Relaxed surfaces of MgHg7Te8 (R3m)

Miller indices refer to the conventional cell with roughly a = 4.6 Å, c = 90.2 Å. A slab's termination, or an adsorbate's site, needn't be the most stable one. Unless it was free, the lattice is the bulk crystal's, which may come from another functional.

A (0 1 -1 32) slab (35 Hg, 5 Mg and 40 Te atoms), relaxed in r2SCAN+rVV10 with the first 16 atoms held:
80
Lattice="4.6112 0 0 0 52.1265 0 0 0 23.6281" pbc="T T F"
Mg 2.306 9.707 11.847
Te 0 11.277 11.764
Hg 2.306 16.18 11.786
Te 0 17.815 11.795
Hg 2.306 22.707 11.803
Te 0 24.339 11.807
Hg 2.306 29.232 11.815
Te 0 30.864 11.82
Hg 2.306 35.757 11.828
Te 0 37.389 11.833
Hg 2.306 42.282 11.842
Te 0 43.913 11.845
Hg 2.306 3.198 11.857
Te 0 4.832 11.865
Hg 2.306 48.808 11.855
Te 0 50.435 11.853
Te 0 4.936 7.02
Te 0 17.845 6.959
Te 0 24.418 6.963
Te 0 30.947 6.975
Te 0 37.473 6.988
Te 0 43.999 7.001
Te 0 50.533 7.019
Te 0 11.483 7.061
Hg 2.306 3.637 7.845
Mg 2.306 16.63 7.79
Hg 2.306 23.114 7.788
Hg 2.306 29.644 7.803
Hg 2.306 36.17 7.815
Hg 2.306 42.696 7.828
Hg 2.306 49.229 7.845
Hg 2.306 10.19 7.884
Hg 0 19.323 9.327
Hg 0 6.351 9.425
Hg 0 25.849 9.361
Hg 0 32.376 9.376
Hg 0 38.902 9.39
Hg 0 45.428 9.403
Hg 0 51.961 9.423
Mg 0 12.903 9.455
Te 2.306 14.483 9.487
Te 2.306 20.984 9.546
Te 2.306 1.502 9.599
Te 2.306 8.027 9.615
Te 2.306 27.513 9.558
Te 2.306 34.04 9.57
Te 2.306 40.565 9.583
Te 2.306 47.093 9.595
Te 2.306 7.998 14.042
Te 2.306 14.472 14.045
Te 2.306 1.49 14.135
Te 2.306 20.977 14.052
Te 2.306 27.504 14.066
Te 2.306 34.031 14.08
Te 2.306 40.556 14.093
Te 2.306 47.082 14.106
Mg 0 6.414 14.223
Hg 0 12.802 14.203
Hg 0 19.312 14.245
Hg 0 25.841 14.259
Hg 0 32.367 14.269
Hg 0 38.892 14.281
Hg 0 45.417 14.293
Hg 0 51.949 14.277
Mg 2.306 3.635 15.846
Hg 2.306 10.12 15.833
Hg 2.306 16.592 15.814
Hg 2.306 23.1 15.817
Hg 2.306 29.628 15.83
Hg 2.306 36.154 15.844
Hg 2.306 42.68 15.856
Hg 2.306 49.215 15.859
Te 0 4.916 16.532
Te 0 11.42 16.644
Te 0 17.887 16.65
Te 0 24.399 16.651
Te 0 30.927 16.664
Te 0 37.454 16.677
Te 0 43.979 16.689
Te 0 50.517 16.683

A (11-20) slab (35 Hg, 5 Mg and 40 Te atoms), relaxed in r2SCAN+rVV10:
80
Lattice="7.9868 0 0 2.6623 30.0457 0 0 0 23.5423" pbc="T T F"
Te 2.641 4.626 6.936
Te 7.965 8.398 6.922
Te 5.31 12.167 6.922
Te 2.646 15.928 6.919
Te 7.976 19.704 6.923
Te 5.317 23.444 6.91
Te 2.627 27.207 6.894
Te 5.277 0.813 7.031
Hg 7.703 11.035 7.75
Hg 5.042 14.805 7.75
Hg 2.381 18.565 7.747
Hg 5.021 26.072 7.724
Hg 5.018 3.467 7.776
Hg 2.372 7.265 7.751
Hg 7.72 22.341 7.755
Mg 10.357 29.802 7.758
Hg 1.472 3.836 9.346
Hg 6.806 7.589 9.331
Hg 4.147 11.351 9.327
Hg 1.484 15.117 9.326
Hg 6.815 18.888 9.329
Hg 4.145 22.641 9.316
Hg 9.465 26.429 9.319
Mg 4.077 0.055 9.408
Te 1.434 0.956 9.504
Te 6.766 4.74 9.507
Te 4.111 8.502 9.506
Te 1.453 12.268 9.507
Te 6.778 16.037 9.509
Te 4.116 19.794 9.507
Te 9.448 23.58 9.511
Te 6.749 27.3 9.506
Mg 0.093 0.075 11.771
Te 5.387 0.882 11.771
Hg 5.389 3.74 11.771
Te 2.718 4.689 11.771
Hg 2.72 7.526 11.771
Te 8.035 8.455 11.771
Hg 8.047 11.291 11.771
Te 5.373 12.218 11.771
Hg 5.385 15.054 11.771
Te 2.71 15.982 11.771
Hg 2.721 18.817 11.771
Te 8.039 19.76 11.771
Hg 8.053 22.599 11.771
Te 5.366 23.49 11.771
Hg 5.356 26.31 11.771
Te 2.699 27.307 11.771
Te 1.434 0.956 14.039
Te 6.766 4.74 14.035
Te 4.111 8.502 14.036
Te 1.453 12.268 14.035
Te 6.778 16.037 14.034
Te 4.116 19.794 14.035
Te 9.448 23.58 14.031
Te 6.749 27.3 14.037
Mg 4.077 0.055 14.134
Hg 1.472 3.836 14.196
Hg 6.806 7.589 14.211
Hg 4.147 11.351 14.215
Hg 1.484 15.117 14.216
Hg 6.815 18.888 14.213
Hg 4.145 22.641 14.226
Hg 9.465 26.429 14.223
Hg 5.018 3.467 15.767
Hg 2.372 7.265 15.791
Hg 7.703 11.035 15.792
Hg 5.042 14.805 15.792
Hg 2.381 18.565 15.796
Hg 7.72 22.341 15.787
Hg 5.021 26.072 15.818
Mg 10.357 29.802 15.785
Te 5.277 0.813 16.511
Te 2.641 4.626 16.606
Te 7.965 8.398 16.62
Te 5.31 12.167 16.62
Te 2.646 15.928 16.624
Te 7.976 19.704 16.619
Te 5.317 23.444 16.632
Te 2.627 27.207 16.648

A (11-23) slab (35 Hg, 5 Mg and 40 Te atoms), relaxed in r2SCAN+rVV10 with the first 30 atoms held:
80
Lattice="7.9868 0 0 -1.3311 30.134 0 0 0 25.5979" pbc="T T F"
Te 6.656 26.999 10.685
Mg 6.656 29.786 10.899
Te 5.325 0.487 10.963
Hg 5.325 3.323 11.18
Te 2.662 4.269 11.253
Hg 2.662 7.087 11.469
Te 0 8.029 11.541
Hg 0 10.847 11.758
Te 5.325 11.79 11.83
Hg 5.325 14.608 12.046
Te 2.662 15.55 12.118
Hg 2.662 18.369 12.335
Te 0 19.309 12.407
Hg 0 22.13 12.623
Te 5.325 23.064 12.695
Hg 5.325 25.877 12.911
Te 2.662 26.823 12.984
Mg 2.662 29.61 13.197
Te 1.331 0.31 13.261
Hg 1.331 3.147 13.479
Te 6.656 4.093 13.552
Hg 6.656 6.911 13.768
Te 3.993 7.853 13.84
Hg 3.993 10.671 14.056
Te 1.331 11.613 14.129
Hg 1.331 14.432 14.345
Te 6.656 15.373 14.417
Hg 6.656 18.193 14.634
Te 3.993 19.133 14.706
Hg 3.993 21.954 14.922
Te 5.069 12.121 7.079
Te 2.447 15.889 7.286
Te -0.114 19.635 7.562
Te 5.227 23.328 7.833
Hg 4.813 14.76 8.086
Te 2.516 27.047 8.098
Hg 7.456 11.973 8.159
Hg 2.273 18.474 8.334
Te 1.164 0.52 8.531
Hg -0.348 22.208 8.606
Te 6.487 4.256 8.757
Hg 4.921 25.892 8.834
Te 3.843 7.956 9.007
Mg 2.259 29.573 9.135
Hg 0.905 3.107 9.466
Hg 4.405 10.573 9.478
Hg 6.266 6.806 9.747
Te 1.613 11.963 9.679
Hg 1.424 14.847 9.688
Te 6.687 15.757 9.844
Hg 6.76 18.644 9.925
Te 4.047 19.518 10.156
Hg 4.092 22.395 10.212
Te 1.389 23.283 10.446
Hg 1.397 26.151 10.506
Te 1.341 22.951 14.959
Te 6.681 26.676 15.254
Hg 1.408 25.79 15.351
Te 5.329 0.2 15.494
Mg 6.65 29.468 15.552
Te 2.693 4.232 15.733
Hg 7.465 10.249 15.763
Hg 5.247 3.083 15.858
Hg 4.838 13.984 16.003
Te -0.106 7.562 16.238
Hg 2.176 17.768 16.3
Hg 2.65 7.325 16.369
Te 5.08 11.32 16.597
Hg -0.429 21.548 16.55
Te 2.449 15.084 16.855
Hg 4.933 25.264 16.879
Te -0.207 18.856 17.144
Mg 2.29 29.008 17.159
Hg 1.147 2.598 17.255
Te 5.148 22.576 17.433
Te 2.56 26.36 17.825
Te -0.103 30.058 17.956
Hg 5.76 5.89 18.152
Te 6.608 3.354 18.302
Te 4.181 7.969 18.506

A (11-26) slab (35 Hg, 5 Mg and 40 Te atoms), relaxed in r2SCAN+rVV10 with the first 28 atoms held:
80
Lattice="7.9868 0 0 2.6623 30.3975 0 0 0 25.848" pbc="T T F"
Hg 1.331 2.595 11.135
Hg 2.662 17.86 11.146
Te 6.656 3.533 11.279
Te 7.987 18.792 11.289
Hg 6.656 6.326 11.708
Hg 7.987 21.589 11.718
Te 3.993 7.26 11.851
Te 5.325 22.514 11.86
Hg 3.993 10.054 12.28
Hg 5.325 25.303 12.288
Te 1.331 10.988 12.423
Te 2.662 26.24 12.432
Hg 1.331 13.782 12.852
Mg 2.662 29.004 12.856
Te 6.656 14.715 12.996
Te 7.987 29.831 12.983
Hg 5.325 2.245 13.414
Hg 6.656 17.51 13.424
Te 2.662 3.183 13.558
Te 3.993 18.442 13.568
Hg 2.662 5.977 13.987
Hg 3.993 21.239 13.997
Te 7.987 6.91 14.13
Te 9.318 22.165 14.139
Hg 7.987 9.704 14.559
Hg 9.318 24.954 14.567
Te 5.325 10.638 14.702
Te 6.656 25.891 14.711
Te 5.102 23.146 7.112
Te 2.444 26.841 7.561
Te 1.108 11.583 7.664
Te 6.454 15.297 8.144
Hg 7.484 22.934 8.19
Te 5.168 0.021 8.253
Hg 4.826 25.701 8.302
Te 3.825 18.91 8.743
Te 2.481 3.695 8.781
Hg 3.487 11.388 8.753
Mg 10.239 29.292 8.809
Hg 8.834 14.139 8.853
Te 7.842 7.363 9.32
Hg 4.893 2.529 9.413
Hg 6.262 17.757 9.399
Hg 4.411 21.482 9.421
Te 9.612 22.832 9.726
Hg 9.459 25.708 9.943
Hg 2.279 6.166 9.977
Hg 8.403 9.94 9.992
Te 6.696 26.546 10.145
Te 5.618 11.292 10.285
Hg 5.463 14.176 10.539
Mg 6.681 29.346 10.528
Te 2.7 15.024 10.676
Te 4.007 30.139 10.713
Te 2.719 14.715 15.133
Hg 5.219 13.452 15.234
Mg 6.637 28.668 15.177
Te 3.991 29.554 15.198
Te 6.674 3.17 15.743
Hg 7.455 20.697 15.667
Hg 1.233 2.008 15.776
Te 7.865 17.98 15.937
Hg 2.627 17.767 16.06
Hg 3.476 9.144 16.217
Hg 4.827 24.39 16.191
Te 3.881 6.431 16.5
Hg 1.213 12.915 16.498
Hg 6.633 6.236 16.622
Te 5.069 21.69 16.578
Mg 10.234 28.125 16.736
Hg 5.115 1.427 17.125
Te 1.127 10.254 17.107
Te 2.436 25.426 17.121
Te 6.646 13.635 17.635
Te 7.846 29.108 17.624
Hg 5.717 16.137 17.719
Te 2.591 2.101 18.235
Te 4.182 18.213 18.226
Hg 1.754 4.647 18.273
Te 8.21 6.735 18.762
